Relaxed structures: AuSn2 with Ni on 4 of 8 Au sites and Al on 8 of 16 Sn sites

The cell and atoms relaxed within their starting symmetry. The learned potential PET-MAD chose the sites of any additives.

The crystal (Al8Au4Ni4Sn8), relaxed in r2SCAN:
{"group": "P2_1/c", "cell": {"a": 6.519, "b": 11.608, "c": 6.181, "beta": 96.96}, "sites": [["Al", "4e", 0.2829, 0.5228, 0.7315], ["Al", "4e", 0.2903, 0.0771, 0.6622], ["Au", "4e", 0.0549, 0.1147, 0.9613], ["Ni", "4e", 0.4447, 0.5991, 0.0728], ["Sn", "4e", 0.0691, 0.6601, 0.0983], ["Sn", "4e", 0.4837, 0.1938, 0.0522]]}
